Relaxed point defects in Hf2Lu4C5 (C2/m)

Each is one defect in a periodic cell, named by the atoms that it adds and removes. Nearby atoms may have rearranged, and its site needn't be the most stable one. Unless it was free, the lattice is the bulk crystal's, which may come from another functional.

O in place of one C atom (C24Hf10Lu20O), relaxed in r2SCAN:
55
Lattice="-8.1136 0 5.6015 6.8115 5.1629 5.4888 -13.6231 0 -10.9776" pbc="T T T"
C -11.707 1.598 -8.262
C -14.673 0.008 -8.207
Hf -16.503 0.004 -6.96
Hf -10.503 0.003 -6.987
Lu -13.776 1.861 -6.842
C -9.796 1.614 -5.478
C -15.748 1.615 -5.415
Lu -5.82 1.855 -4.087
Lu -8.801 3.325 -4.073
Lu -17.74 1.851 -4.003
Lu -11.771 1.867 -4.038
Hf -9.05 0.002 -3.919
Hf -6.021 5.114 -3.873
C -4.904 -0.001 -2.748
C -13.839 1.594 -2.655
C -7.886 1.593 -2.715
C -10.862 3.575 -2.684
C -4.917 3.575 -2.719
Hf -12.68 0.002 -1.457
Lu -3.989 1.851 -1.37
Lu -15.908 1.855 -1.288
Lu -9.957 1.867 -1.336
Lu -12.925 3.326 -1.301
Lu -6.979 3.29 -1.347
C -5.978 1.616 0.046
O 0.005 1.768 0.004
C -2.961 3.533 0.013
C -11.929 1.615 0.108
C -14.919 3.623 0.115
C -8.954 3.554 0.078
Lu -1.981 1.844 1.422
Lu 1.007 3.311 1.404
Lu -7.952 1.863 1.47
Lu -10.947 3.318 1.493
Lu -4.962 3.302 1.451
Hf -11.227 0.003 1.611
Hf -5.228 0.004 1.583
Hf -8.224 5.159 1.615
C -1.058 3.546 2.748
C -7.055 0.008 2.833
C -4.051 1.6 2.805
C -4.052 5.161 2.802
C -10.02 1.598 2.891
C -7.043 3.546 2.861
C -10.013 5.162 2.864
Hf 0.116 5.159 3.986
Lu 2.842 3.319 4.111
Lu -6.124 1.844 4.182
Lu -9.113 3.311 4.2
Lu -3.144 3.301 4.153
C 0.851 3.554 5.53
C -5.142 3.532 5.595
Lu -1.126 3.288 6.951
C -3.187 3.575 8.325
Hf -2.085 5.113 9.475
